Relaxed structures from a DFT study of S on O's site in InGaZnO4 (P2/m)

They can include metastable forms and reference structures, such as a clean host or a free molecule. Learned potentials proposed many of the starting structures, and made any amorphous part.

A periodic cell (Ga24In24O95SZn24), relaxed in HSE06:
168
Lattice="-6.6269 -7.6318 8.5523 -6.6422 7.5823 -8.6074 -3.3892 -9.5682 -8.6349" pbc="T T T"
O -9.944 -1.947 -14.901
Ga -8.348 -2.921 -14.719
O -13.358 -5.813 -12.773
O -6.706 -5.776 -12.786
O -8.352 -2.917 -12.774
O -10.013 -0.067 -12.798
O -8.308 2.758 -12.762
O -9.998 -5.784 -12.66
O -11.653 -2.918 -12.658
In -11.675 -4.844 -11.678
In -8.358 -4.823 -11.671
In -10.004 -1.966 -11.669
In -6.692 -1.958 -11.656
In -8.336 0.902 -11.67
O -11.7 -6.763 -10.684
O -6.716 -3.877 -10.663
O -8.364 -1.007 -10.67
O -8.365 -6.728 -10.552
O -10.009 -3.875 -10.56
Zn -11.671 -6.765 -8.704
Zn -5.044 -6.739 -8.676
Zn -6.701 -3.856 -8.683
Zn -8.34 -0.977 -8.681
Ga -13.366 -9.635 -8.639
Ga -15.007 -6.785 -8.634
Ga -8.371 -6.744 -8.615
Ga -10.008 -3.874 -8.626
Ga -5.045 -0.992 -8.586
Ga -6.677 1.865 -8.617
O -13.391 -7.753 -8.455
O -6.766 -7.723 -8.41
O -8.407 -4.862 -8.422
O -10.045 -1.993 -8.44
O -9.96 -7.68 -8.32
O -11.608 -4.813 -8.325
O -4.99 -4.788 -8.294
O -6.644 -1.919 -8.312
O -8.283 0.969 -8.313
O -6.67 3.716 -8.219
Ga -8.317 4.71 -8.203
O -13.379 -9.64 -6.493
O -15.022 -6.804 -6.519
O -8.399 -6.743 -6.459
O -10.029 -3.879 -6.487
O -11.662 -1.017 -6.51
O -5.074 -1 -6.469
O -9.956 -9.565 -6.363
O -6.783 -9.591 -6.398
O -11.599 -6.717 -6.391
O -4.971 -6.693 -6.359
O -3.42 -3.877 -6.433
O -13.228 -3.844 -6.371
O -6.628 -3.81 -6.365
O -8.268 -0.955 -6.353
O -6.702 1.799 -6.379
O -9.908 1.862 -6.264
O -8.356 4.684 -6.281
O -4.906 4.778 -6.26
Ga -9.988 -7.684 -6.164
Ga -11.616 -4.831 -6.221
Ga -5.027 -4.807 -6.192
Zn -11.673 -10.552 -6.09
Ga -8.352 -10.53 -6.122
Zn -13.315 -7.705 -6.093
Zn -6.697 -7.663 -6.063
Ga -3.355 -7.658 -6.13
Zn -8.335 -4.806 -6.081
Zn -9.976 -1.948 -6.072
Ga -6.661 -1.93 -6.14
Zn -3.356 -1.917 -6.12
Ga -8.301 0.913 -6.095
Zn -5.051 -10.454 -6.019
Zn -4.989 0.919 -6.025
Zn -6.585 3.728 -5.993
O -11.585 -4.86 -4.275
O -13.245 -1.939 -4.302
O -8.362 -10.528 -4.177
O -9.997 -7.686 -4.221
O -5.073 -4.831 -4.246
O -6.666 -1.94 -4.204
O -3.362 -1.885 -4.15
O -8.305 0.901 -4.152
O -10 -13.377 -4.09
O -11.645 -10.53 -4.104
O -13.282 -7.68 -4.113
O -6.664 -7.653 -4.076
O -8.307 -4.797 -4.097
O -9.947 -1.936 -4.094
O -11.602 0.918 -4.07
O -4.958 0.942 -4.043
In -13.211 -3.919 -3.3
In -3.431 -3.885 -3.269
In -11.675 -12.445 -3.105
In -8.358 -12.432 -3.078
In -10.004 -9.583 -3.09
In -6.691 -9.569 -3.073
In -11.636 -6.745 -3.092
In -8.334 -6.714 -3.093
In -5.028 -6.72 -3.066
In -9.958 -3.857 -3.092
In -6.682 -3.844 -3.081
In -11.629 -1.007 -3.084
In -8.307 -0.996 -3.065
In -4.983 -0.983 -3.057
In -9.958 1.849 -3.043
In -6.637 1.863 -3.039
In -3.332 1.905 -3.026
O -11.699 -14.361 -2.106
O -6.71 -11.486 -2.075
O -8.364 -8.624 -2.081
O -10 -5.777 -2.097
O -3.394 -5.748 -2.107
O -11.638 -2.947 -2.131
O -5.03 -2.92 -2.107
O -6.655 -0.06 -2.053
O -8.353 -14.334 -1.963
O -10.009 -11.484 -1.966
O -11.644 -8.638 -1.976
O -13.272 -5.773 -2.01
O -6.673 -5.746 -1.965
O -8.312 -2.897 -1.959
O -5.024 -8.609 -1.95
O -9.966 -0.061 -1.948
O -3.309 0.001 -1.942
S -1.69 -2.882 -1.839
Zn -6.676 -11.472 -0.105
Zn -8.33 -8.599 -0.11
Zn -9.987 -5.743 -0.109
Zn -3.336 -5.698 -0.123
Zn -11.637 -2.914 -0.146
Zn -4.963 -2.894 -0.124
Zn -6.623 -0.052 -0.066
Ga -10.016 -11.492 -0.039
Ga -5.009 -8.59 -0.012
Ga -6.657 -5.736 -0.023
Ga -8.316 -2.901 -0.012
Ga -3.327 -0.03 -0.001
O -11.7 -6.739 0.145
O -9.967 -15.292 0.249
O -8.401 -12.467 0.18
O -10.047 -9.603 0.177
O -5.045 -6.703 0.16
O -6.694 -3.856 0.176
O -8.354 -1.025 0.191
O -6.621 -9.525 0.287
O -8.266 -6.657 0.283
O -9.924 -3.808 0.278
O -11.584 -0.986 0.278
O -4.908 -0.972 0.308
O -1.72 -0.951 0.393
O -3.32 -3.815 0.486
O -6.673 -5.752 2.127
O -8.337 -2.92 2.149
O -8.247 -8.546 2.24
O -9.914 -5.705 2.223
Zn -8.318 -12.437 2.429
Ga -6.623 -9.529 2.381
Ga -8.287 -6.657 2.394
O -4.942 -2.829 2.354
Ga -9.938 -3.828 2.455
Ga -3.359 -3.844 2.549
Zn -4.982 -6.682 2.553
Zn -6.638 -3.825 2.555
O -8.298 -6.621 4.343
In -8.299 -8.501 5.312
In -6.621 -5.712 5.541
O -6.672 -7.633 6.486
Zn -6.645 -7.655 8.468

A periodic cell (Ga24In24O95SZn24, charge +1, net moment 1 μB), relaxed in HSE06:
168
Lattice="-6.6269 -7.6318 8.5523 -6.6422 7.5823 -8.6074 -3.3892 -9.5682 -8.6349" pbc="T T T"
O -9.956 -1.948 -14.939
Ga -8.347 -2.916 -14.72
O -13.336 -5.806 -12.802
O -6.708 -5.783 -12.777
O -8.356 -2.925 -12.782
O -9.991 -0.078 -12.799
O -9.998 -5.779 -12.679
O -11.646 -2.931 -12.679
O -8.307 2.801 -12.665
In -11.671 -4.845 -11.679
In -8.36 -4.831 -11.671
In -10.003 -1.984 -11.675
In -6.694 -1.96 -11.659
In -8.337 0.891 -11.653
O -11.701 -6.768 -10.691
O -6.724 -3.876 -10.657
O -8.369 -1.025 -10.662
O -8.364 -6.739 -10.553
O -10.006 -3.888 -10.553
Ga -13.404 -9.561 -8.662
Zn -11.675 -6.746 -8.708
Zn -5.031 -6.707 -8.679
Zn -6.693 -3.861 -8.68
Zn -8.335 -1.006 -8.683
Ga -6.686 -9.547 -8.616
Ga -8.373 -6.745 -8.615
Ga -10.013 -3.905 -8.618
Ga -11.645 -1.098 -8.628
Ga -5.032 -0.996 -8.591
Ga -6.676 1.85 -8.59
Ga -8.277 4.716 -8.593
O -13.405 -7.708 -8.449
O -6.744 -7.686 -8.408
O -8.401 -4.865 -8.402
O -10.035 -2.028 -8.409
O -6.701 3.732 -8.39
O -9.971 -7.67 -8.322
O -11.617 -4.813 -8.317
O -4.987 -4.777 -8.282
O -6.629 -1.923 -8.284
O -8.28 0.932 -8.298
O -13.385 -9.619 -6.476
O -6.729 -9.603 -6.452
O -15.025 -6.77 -6.488
O -8.396 -6.766 -6.459
O -10.045 -3.904 -6.455
O -11.691 -1.046 -6.458
O -9.954 -9.572 -6.375
O -11.606 -6.71 -6.371
O -3.399 -3.866 -6.429
O -13.251 -3.847 -6.365
O -5.047 -1.001 -6.435
O -6.699 1.847 -6.446
O -9.921 1.9 -6.356
O -8.332 4.696 -6.42
O -4.958 -6.675 -6.328
O -6.614 -3.817 -6.328
O -8.266 -0.955 -6.341
O -4.915 4.774 -6.286
Ga -9.999 -7.686 -6.172
Ga -11.643 -4.828 -6.17
Ga -4.999 -4.792 -6.157
Ga -6.651 -1.928 -6.166
Ga -8.303 0.928 -6.151
Zn -11.68 -10.537 -6.08
Ga -8.33 -10.512 -6.128
Zn -5.027 -10.521 -6.051
Zn -13.324 -7.686 -6.078
Zn -6.677 -7.665 -6.079
Ga -3.348 -7.65 -6.134
Zn -8.333 -4.822 -6.107
Zn -9.98 -1.962 -6.09
Zn -4.989 0.937 -6.054
Zn -3.345 -1.928 -6.049
Zn -6.629 3.778 -6.024
O -8.353 -10.524 -4.195
O -10.015 -7.69 -4.227
O -11.66 -4.835 -4.226
O -5.008 -4.801 -4.21
O -13.301 -1.97 -4.215
O -6.662 -1.933 -4.218
O -8.311 0.932 -4.207
O -9.994 -13.378 -4.061
O -11.647 -10.533 -4.097
O -13.293 -7.674 -4.097
O -6.655 -7.667 -4.098
O -8.313 -4.805 -4.115
O -9.965 -1.934 -4.109
O -3.322 -1.916 -4.06
O -11.608 0.923 -4.082
O -4.964 0.956 -4.066
In -6.668 -3.848 -3.183
In -11.678 -12.441 -3.084
In -8.342 -12.428 -3.07
In -10.006 -9.584 -3.091
In -6.679 -9.574 -3.083
In -11.652 -6.729 -3.09
In -8.351 -6.735 -3.144
In -4.998 -6.722 -3.124
In -13.299 -3.873 -3.104
In -10.003 -3.868 -3.15
In -3.334 -3.846 -3.098
In -11.633 -1.002 -3.102
In -8.321 -0.967 -3.137
In -4.997 -0.96 -3.106
In -9.963 1.867 -3.065
In -6.641 1.876 -3.054
In -1.677 -0.969 -3.044
In -3.324 1.888 -3.028
O -11.696 -14.364 -2.106
O -6.702 -11.487 -2.078
O -8.357 -8.629 -2.097
O -9.993 -5.771 -2.106
O -3.39 -5.748 -2.071
O -11.65 -2.922 -2.11
O -5.032 -2.901 -2.116
O -6.674 -0.061 -2.081
O -8.36 -14.337 -1.975
O -10.006 -11.483 -1.971
O -11.652 -8.63 -1.976
O -5.013 -8.618 -1.961
O -13.3 -5.772 -1.979
O -6.669 -5.79 -2.026
O -8.346 -2.879 -2.03
O -9.971 -0.04 -1.972
O -1.682 -2.871 -1.933
O -3.328 -0.021 -1.928
Ga -6.669 -6.042 -0.15
Ga -8.56 -2.754 -0.153
Zn -4.671 -2.693 -0.208
Zn -6.682 -11.484 -0.094
Zn -8.35 -8.68 -0.116
Zn -9.972 -5.757 -0.12
Zn -3.343 -5.736 -0.086
Zn -11.672 -2.886 -0.127
Zn -6.642 -0.028 -0.094
Ga -8.372 -14.33 -0.033
Ga -10.014 -11.491 -0.033
O -8.405 -12.456 0.164
O -10.061 -9.616 0.17
O -5.033 -6.807 0.181
O -11.687 -6.747 0.157
S -6.604 -3.816 0.199
O -8.411 -0.954 0.179
O -1.713 -0.99 0.216
O -9.962 -15.265 0.263
O -6.626 -9.546 0.285
O -8.293 -6.748 0.28
O -9.982 -3.807 0.276
O -3.216 -3.8 0.309
O -11.572 -0.965 0.284
O -4.902 -0.879 0.309
O -6.697 -5.754 2.185
O -9.889 -5.706 2.218
O -8.333 -2.917 2.192
O -8.251 -8.57 2.26
O -4.887 -2.823 2.341
Zn -8.322 -12.42 2.509
Ga -6.645 -9.549 2.456
Ga -8.295 -6.691 2.472
Zn -4.984 -6.691 2.545
Ga -9.939 -3.834 2.478
Ga -3.284 -3.806 2.507
Zn -6.614 -3.816 2.661
O -8.307 -6.691 4.404
In -6.633 -5.74 5.548
O -6.66 -7.658 6.521
Zn -6.63 -7.627 8.507

A periodic cell (Ga24In24O95SZn24, charge +2), relaxed in HSE06:
168
Lattice="-6.6269 -7.6318 8.5523 -6.6422 7.5823 -8.6074 -3.3892 -9.5682 -8.6349" pbc="T T T"
O -10.003 -1.898 -14.803
Ga -8.404 -2.903 -14.471
O -13.332 -5.771 -12.839
O -6.739 -5.74 -12.81
O -9.979 -5.739 -12.683
O -9.999 -0.068 -12.662
O -11.635 -2.908 -12.592
O -8.38 -2.907 -12.643
O -8.316 2.784 -12.647
In -11.671 -4.845 -11.654
In -8.36 -4.847 -11.58
In -6.677 -1.947 -11.558
In -8.32 0.893 -11.59
In -10.025 -1.966 -11.511
O -11.689 -6.765 -10.715
O -8.345 -6.758 -10.557
O -6.696 -3.892 -10.638
O -8.355 -1.014 -10.586
O -10.021 -3.894 -10.496
Zn -5.112 -6.641 -8.755
Zn -11.666 -6.724 -8.73
Zn -6.691 -3.86 -8.651
Ga -8.376 -6.748 -8.607
Ga -10.024 -3.905 -8.563
Zn -8.321 -1.004 -8.612
Ga -5.008 -1.004 -8.572
Ga -6.668 1.83 -8.584
O -13.396 -7.684 -8.477
O -6.755 -7.714 -8.431
O -8.399 -4.871 -8.418
O -10.067 -2.003 -8.375
O -6.734 3.707 -8.415
O -9.979 -7.66 -8.327
O -11.644 -4.809 -8.295
O -4.99 -4.771 -8.27
O -6.606 -1.929 -8.291
O -8.276 0.944 -8.271
Zn -3.879 -9.305 -8.124
O -13.557 -9.68 -6.63
O -15.059 -6.802 -6.482
O -8.393 -6.777 -6.467
O -10.034 -3.942 -6.474
O -9.999 -9.565 -6.367
O -6.764 -9.6 -6.436
O -11.634 -6.748 -6.375
O -3.402 -3.89 -6.418
O -11.683 -1.046 -6.376
O -8.226 -0.953 -6.362
O -5.037 -1.007 -6.434
O -6.667 1.875 -6.443
O -8.331 4.732 -6.446
O -4.944 4.883 -6.377
O -4.966 -6.684 -6.269
O -13.265 -3.852 -6.334
O -6.611 -3.825 -6.332
O -9.902 1.908 -6.32
Ga -8.376 -10.513 -6.155
Ga -10.006 -7.686 -6.167
Ga -11.656 -4.856 -6.185
Zn -9.935 -1.984 -6.165
Ga -8.27 0.94 -6.156
Zn -11.753 -10.509 -6.132
Zn -13.352 -7.73 -6.1
Zn -8.314 -4.839 -6.075
Ga -5.004 -4.793 -6.11
Zn -3.348 -1.952 -6.06
Ga -6.627 -1.942 -6.14
Zn -4.97 0.932 -6.056
Zn -6.691 -7.672 -6.029
Zn -6.627 3.806 -6.036
Zn -5.149 -10.555 -5.904
Ga -3.364 -7.563 -5.92
O -11.639 -4.877 -4.261
O -8.354 -10.516 -4.212
O -9.991 -7.69 -4.226
O -5.008 -4.811 -4.162
O -9.82 -2.011 -4.185
O -6.623 -1.961 -4.202
O -13.312 -1.949 -4.211
O -8.263 0.93 -4.235
O -9.996 -13.324 -4.149
O -11.696 -10.492 -4.138
O -13.319 -7.717 -4.107
O -8.252 -4.837 -4.094
O -3.332 -1.956 -4.07
O -11.639 0.914 -4.096
O -4.939 0.937 -4.07
O -6.636 -7.664 -4.044
In -11.498 -1.092 -3.4
In -11.681 -12.415 -3.157
In -9.925 -3.923 -3.158
In -9.928 1.879 -3.151
In -8.348 -12.407 -3.109
In -10.011 -9.583 -3.117
In -11.643 -6.749 -3.131
In -8.323 -6.74 -3.083
In -13.281 -3.91 -3.148
In -6.647 -3.853 -3.052
In -8.24 -0.999 -3.126
In -4.983 -0.988 -3.081
In -1.71 -1.04 -3.08
In -6.619 1.88 -3.086
In -3.309 1.89 -3.087
In -6.698 -9.566 -3.039
In -5.028 -6.688 -3.003
In -3.351 -3.857 -3.049
O -11.682 -14.364 -2.181
O -11.587 -3.004 -2.249
O -6.719 -11.488 -2.067
O -8.372 -8.642 -2.071
O -9.994 -5.805 -2.108
O -5.008 -2.894 -2.05
O -9.846 -0.012 -2.102
O -6.635 -0.037 -2.086
O -8.349 -14.341 -2.026
O -10.021 -11.483 -1.994
O -11.629 -8.625 -1.965
O -13.269 -5.794 -1.979
O -3.37 -5.743 -2.016
O -8.31 -2.902 -1.963
O -3.298 -0.02 -1.972
O -5.042 -8.594 -1.885
O -6.672 -5.751 -1.919
O -1.646 -2.863 -1.939
O -12.737 -0.38 -1.816
S -12.017 -0.831 -0.408
Zn -11.64 -3.114 -0.276
Ga -9.892 0.061 -0.185
Ga -8.394 -14.342 -0.069
Zn -6.703 -11.473 -0.087
Zn -8.338 -8.615 -0.097
Zn -9.957 -5.79 -0.137
Zn -4.998 -2.877 -0.07
Zn -6.662 -0.015 -0.105
Ga -10.017 -11.498 -0.046
Ga -5.034 -8.602 0.035
Ga -6.684 -5.743 0.01
Zn -3.344 -5.722 -0.043
Ga -8.345 -2.892 -0.03
Ga -1.682 -2.87 0.008
Ga -3.426 -0.009 -0.038
O -10.044 -15.15 0.163
O -8.411 -12.474 0.159
O -10.033 -9.622 0.185
O -11.669 -6.75 0.183
O -6.728 -3.86 0.207
O -8.391 -0.989 0.162
O -1.848 -0.986 0.158
O -6.63 -9.53 0.34
O -8.271 -6.684 0.322
O -5.07 -6.722 0.251
O -9.945 -3.85 0.29
O -3.278 -3.781 0.326
O -4.98 -0.932 0.309
O -8.375 -2.873 2.109
O -6.704 -5.738 2.18
O -8.266 -8.56 2.289
O -9.864 -5.697 2.334
O -4.915 -2.819 2.257
Ga -6.663 -9.55 2.425
Ga -9.962 -3.8 2.435
Zn -8.33 -12.433 2.519
Ga -8.273 -6.69 2.461
Zn -4.988 -6.656 2.499
Zn -6.652 -3.783 2.496
Ga -3.3 -3.788 2.456
O -8.173 -6.763 4.494
In -6.588 -5.641 5.472

A periodic cell (Ga24In24O95SZn24, charge +3, net moment 1 μB), relaxed in HSE06:
168
Lattice="-6.6269 -7.6318 8.5523 -6.6422 7.5823 -8.6074 -3.3892 -9.5682 -8.6349" pbc="T T T"
O -9.946 -1.932 -14.962
Ga -8.316 -2.934 -14.578
O -13.324 -5.777 -12.84
O -6.692 -5.773 -12.767
O -9.979 -5.759 -12.673
O -8.376 -2.905 -12.714
O -9.996 -0.09 -12.712
O -8.322 2.778 -12.671
O -11.61 -2.89 -12.646
In -11.663 -4.837 -11.681
In -8.357 -4.838 -11.623
In -6.689 -1.929 -11.619
In -8.318 0.904 -11.582
In -10.011 -1.984 -11.529
O -11.674 -6.746 -10.691
O -6.721 -3.866 -10.646
O -8.357 -1.011 -10.614
O -8.369 -6.743 -10.538
O -10.015 -3.895 -10.511
Ga -14.881 -6.679 -8.78
Zn -11.671 -6.726 -8.711
Zn -6.722 -3.831 -8.667
Ga -8.407 -6.748 -8.601
Zn -5.228 -6.602 -8.611
Ga -10.037 -3.891 -8.571
Zn -8.338 -0.995 -8.628
Ga -5.029 -0.982 -8.585
Ga -6.66 1.853 -8.574
Ga -8.351 4.629 -8.623
O -13.381 -7.743 -8.469
O -6.797 -7.745 -8.427
O -8.412 -4.865 -8.399
O -10.073 -1.993 -8.412
O -6.712 3.739 -8.418
O -9.997 -7.666 -8.299
O -11.658 -4.795 -8.285
O -4.99 -4.728 -8.284
O -6.623 -1.914 -8.286
O -8.272 0.95 -8.29
Zn -6.687 7.196 -8.26
O -15.137 -6.837 -6.645
O -13.432 -9.632 -6.52
O -6.733 -9.625 -6.483
O -8.395 -6.77 -6.461
O -4.907 -6.729 -6.461
O -10.047 -3.907 -6.473
O -3.388 -3.888 -6.461
O -9.969 -9.562 -6.371
O -11.642 -6.7 -6.356
O -11.681 -1.064 -6.428
O -8.258 -0.953 -6.355
O -5.059 -0.996 -6.443
O -6.684 1.856 -6.436
O -8.331 4.682 -6.431
O -13.266 -3.816 -6.258
O -6.608 -3.822 -6.33
O -9.901 1.89 -6.329
O -4.917 4.801 -6.301
Ga -8.354 -10.518 -6.167
Ga -10.019 -7.676 -6.181
Ga -4.992 -4.791 -6.163
Ga -6.647 -1.932 -6.152
Zn -11.694 -10.521 -6.094
Zn -13.363 -7.686 -6.113
Zn -6.694 -7.695 -6.09
Ga -11.654 -4.816 -6.149
Zn -8.332 -4.822 -6.101
Zn -9.948 -1.976 -6.092
Zn -3.373 -1.945 -6.104
Ga -8.28 0.928 -6.127
Zn -5.106 -10.577 -5.967
Zn -4.99 0.927 -6.024
Zn -6.63 3.781 -6.015
Ga -3.36 -7.655 -5.94
O -10.009 -13.167 -4.174
O -8.336 -10.486 -4.223
O -10.019 -7.677 -4.239
O -5.009 -4.859 -4.236
O -11.64 -4.818 -4.204
O -6.665 -1.944 -4.208
O -8.289 0.913 -4.191
O -11.673 -10.484 -4.109
O -13.332 -7.663 -4.122
O -6.626 -7.656 -4.119
O -8.304 -4.811 -4.119
O -9.869 -2 -4.111
O -3.429 -2.001 -4.113
O -11.525 0.816 -4.085
O -4.963 0.927 -4.039
In -8.347 -6.731 -3.179
In -6.668 -3.849 -3.156
In -11.481 -1.07 -3.155
In -1.84 -1.068 -3.18
In -11.679 -12.38 -3.097
In -8.316 -12.364 -3.103
In -10.005 -9.56 -3.109
In -6.678 -9.544 -3.085
In -11.654 -6.725 -3.112
In -5.02 -6.714 -3.064
In -13.296 -3.88 -3.114
In -9.952 -3.899 -3.081
In -3.379 -3.89 -3.08
In -8.279 -1 -3.068
In -5.038 -1.003 -3.058
In -9.912 1.881 -3.077
In -6.634 1.876 -3.06
In -3.353 1.879 -3.009
O -11.746 -14.325 -2.07
O -8.223 -14.228 -2.065
O -6.677 -11.436 -2.089
O -8.352 -8.595 -2.099
O -9.976 -5.806 -2.092
O -11.644 -2.915 -2.125
O -5.048 -2.946 -2.077
O -6.67 -0.044 -2.055
O -9.998 -11.45 -1.97
O -11.647 -8.611 -1.976
O -13.282 -5.764 -1.974
O -6.679 -5.756 -2.029
O -3.397 -5.769 -2.037
O -1.694 -2.872 -1.974
O -9.95 -0.048 -1.988
O -5.042 -8.574 -1.904
O -8.291 -2.927 -1.95
O -3.336 -0.082 -1.946
O -9.937 -15.275 -0.217
Ga -6.67 -5.745 -0.182
Zn -6.671 -11.426 -0.121
Zn -8.329 -8.59 -0.133
Zn -9.956 -5.78 -0.113
Zn -3.348 -5.752 -0.055
Zn -11.601 -2.964 -0.131
Zn -4.994 -2.89 -0.099
Zn -6.662 -0.034 -0.071
Ga -9.995 -11.459 -0.04
Ga -5.045 -8.611 0.028
Ga -8.343 -2.907 -0.017
Ga -9.976 -0.055 -0.039
Ga -3.36 -0.06 -0.001
O -11.561 -1.014 0.115
O -8.37 -12.429 0.165
O -10.028 -9.574 0.185
O -11.671 -6.737 0.17
O -1.785 -1.093 0.204
O -8.378 -1.025 0.173
O -6.654 -9.511 0.34
O -5.124 -6.701 0.276
O -9.921 -3.86 0.29
O -6.719 -3.929 0.256
O -3.304 -3.824 0.309
O -4.958 -0.96 0.301
O -8.19 -6.647 0.39
O -8.374 -2.881 2.122
O -8.266 -8.571 2.344
O -9.889 -5.715 2.294
O -4.894 -2.824 2.253
Ga -8.303 -6.697 2.434
Zn -6.638 -3.734 2.414
Zn -8.329 -12.451 2.492
Ga -6.655 -9.528 2.46
Zn -4.938 -6.71 2.462
Ga -9.939 -3.833 2.473
Ga -3.295 -3.808 2.477
O -6.694 -5.742 2.606
O -6.648 -9.417 4.505
O -8.334 -6.763 4.485
In -6.564 -5.595 4.834
S -7.026 -6.522 7.099

A periodic cell (Ga24In24O95SZn24, charge +5, net moment 1 μB), relaxed in HSE06:
168
Lattice="-6.6269 -7.6318 8.5523 -6.6422 7.5823 -8.6074 -3.3892 -9.5682 -8.6349" pbc="T T T"
O -9.86 -2.011 -15.022
Ga -8.389 -2.949 -14.424
O -9.982 -0.114 -12.82
O -6.752 -5.76 -12.722
O -9.98 -5.653 -12.719
O -11.636 -2.851 -12.698
O -8.335 2.749 -12.701
O -8.352 -2.918 -12.608
In -11.678 -4.754 -11.719
In -8.359 0.871 -11.666
In -10.036 -1.947 -11.597
In -8.36 -4.82 -11.535
In -6.68 -1.959 -11.49
O -11.706 -6.77 -10.758
O -8.403 -6.764 -10.559
O -6.706 -3.891 -10.577
O -8.393 -1.003 -10.606
O -10.045 -3.868 -10.518
Ga -14.982 -6.793 -8.679
Zn -11.674 -6.767 -8.744
Zn -5.025 -6.762 -8.655
Zn -8.362 -0.986 -8.677
Ga -6.703 -9.593 -8.618
O -13.362 -7.817 -8.605
Ga -8.367 -6.745 -8.595
Ga -10.04 -3.919 -8.607
Zn -6.677 -3.906 -8.62
Ga -4.989 -0.965 -8.554
Ga -6.643 1.909 -8.623
Zn -9.901 -9.532 -8.361
O -6.772 -7.72 -8.415
O -8.42 -4.871 -8.411
O -10.079 -2.005 -8.353
O -6.684 3.788 -8.411
O -9.972 -7.637 -8.337
O -11.635 -4.849 -8.308
O -4.964 -4.817 -8.271
O -6.635 -1.904 -8.266
O -8.28 0.978 -8.272
Ga -13.422 -9.594 -8.238
O -14.966 -6.837 -6.53
O -3.379 -3.89 -6.456
O -5.005 -0.977 -6.452
O -8.344 4.729 -6.47
O -13.431 -9.681 -6.374
O -6.738 -9.607 -6.446
O -11.629 -6.771 -6.38
O -8.4 -6.756 -6.419
O -4.934 -6.737 -6.351
O -10.061 -3.97 -6.431
O -13.267 -3.853 -6.393
O -6.597 -3.865 -6.353
O -11.756 -0.997 -6.444
O -6.656 1.923 -6.444
O -4.892 4.864 -6.354
O -9.958 -9.55 -6.311
Zn -10.159 -2.047 -6.26
Ga -6.542 -1.992 -6.303
O -8.249 -0.918 -6.287
Ga -8.3 1.094 -6.32
O -9.956 1.95 -6.289
Ga -3.313 -7.689 -6.16
Ga -11.695 -4.878 -6.221
Ga -4.96 -4.852 -6.187
Ga -8.303 -10.524 -6.061
Zn -5.015 -10.497 -6.079
Zn -6.675 -7.676 -6.055
Ga -9.993 -7.639 -6.053
Zn -8.324 -4.827 -6.072
Zn -3.31 -1.952 -6.083
Zn -6.628 3.864 -6.088
Zn -5 0.943 -6.027
Zn -11.637 -10.536 -5.859
Zn -13.316 -7.657 -5.94
O -6.703 -13.251 -4.261
O -11.737 -4.916 -4.274
O -6.569 -1.98 -4.291
O -8.283 1.074 -4.28
O -8.367 -10.495 -4.16
O -10.005 -7.662 -4.152
O -4.975 -4.832 -4.241
O -10.117 -2.007 -4.177
In -8.368 -0.975 -4.217
O -6.679 -7.614 -4.069
O -3.319 -1.962 -4.096
O -9.991 -13.385 -4.039
O -11.649 -10.521 -3.968
O -13.293 -7.734 -4.022
O -8.311 -4.663 -4.035
O -11.442 0.796 -3.956
O -5.115 0.866 -3.969
In -10.132 -3.954 -3.272
In -6.565 -3.895 -3.18
In -6.646 2.028 -3.152
In -9.957 2.06 -3.234
In -6.69 -9.534 -3.065
In -5.003 -6.719 -3.11
In -13.365 -3.922 -3.139
In -3.328 -3.866 -3.092
In -11.795 -1.113 -3.111
In -4.933 -1.044 -3.103
In -1.723 -0.979 -3.071
In -11.664 -12.463 -3.007
In -8.365 -12.387 -3.04
In -9.986 -9.561 -2.987
In -11.667 -6.747 -3.037
In -8.326 -6.689 -3.042
In -3.337 1.874 -3.009
O -11.663 -3.005 -2.168
O -11.708 -14.392 -2.085
O -6.693 -11.458 -2.081
O -3.39 -5.762 -2.083
O -10.007 -5.73 -2.101
O -5.057 -2.9 -2.097
O -8.322 -14.348 -2.021
O -8.343 -8.589 -2.042
O -13.325 -5.78 -1.98
O -6.664 -5.697 -1.968
O -9.998 -11.48 -1.933
O -11.641 -8.612 -1.913
O -5.027 -8.576 -1.931
O -1.704 -2.887 -1.95
O -3.382 -0.042 -1.946
S -8.318 -0.977 -1.769
O -6.942 -0.311 -1.777
O -8.223 -2.507 -1.709
O -11.402 -0.92 -0.331
Zn -11.585 -2.885 -0.163
Zn -6.692 -11.47 -0.1
Zn -8.333 -8.583 -0.059
Zn -9.974 -5.738 -0.109
Zn -3.385 -5.701 -0.127
Zn -4.995 -2.875 -0.091
Zn -13.223 -0.08 -0.147
Ga -9.989 -11.506 -0.002
Ga -5.065 -8.579 -0.011
Ga -6.668 -5.748 -0.025
Ga -1.68 -2.852 -0.009
O -8.381 -12.507 0.148
O -9.925 -15.307 0.241
O -10.035 -9.612 0.179
O -11.682 -6.712 0.164
O -5.07 -6.702 0.208
O -6.702 -3.875 0.226
O -8.363 -0.993 0.245
O -1.695 -0.97 0.191
O -6.633 -9.533 0.299
O -8.271 -6.623 0.325
O -9.91 -3.814 0.316
O -3.289 -3.781 0.311
Ga -8.298 -2.974 0.343
O -4.897 -0.963 0.301
O -8.271 -8.54 2.234
O -6.682 -5.758 2.242
O -9.931 -5.691 2.323
O -8.35 -2.886 2.262
O -4.947 -2.805 2.279
Ga -6.695 -9.554 2.41
Ga -3.317 -3.738 2.416
Zn -8.314 -12.461 2.471
Ga -8.3 -6.665 2.473
Zn -4.992 -6.676 2.574
Zn -6.583 -3.853 2.646
Ga -9.988 -3.834 2.565
O -6.726 -9.599 4.36
O -8.335 -6.688 4.412
In -6.64 -5.741 5.55
O -6.72 -7.66 6.465
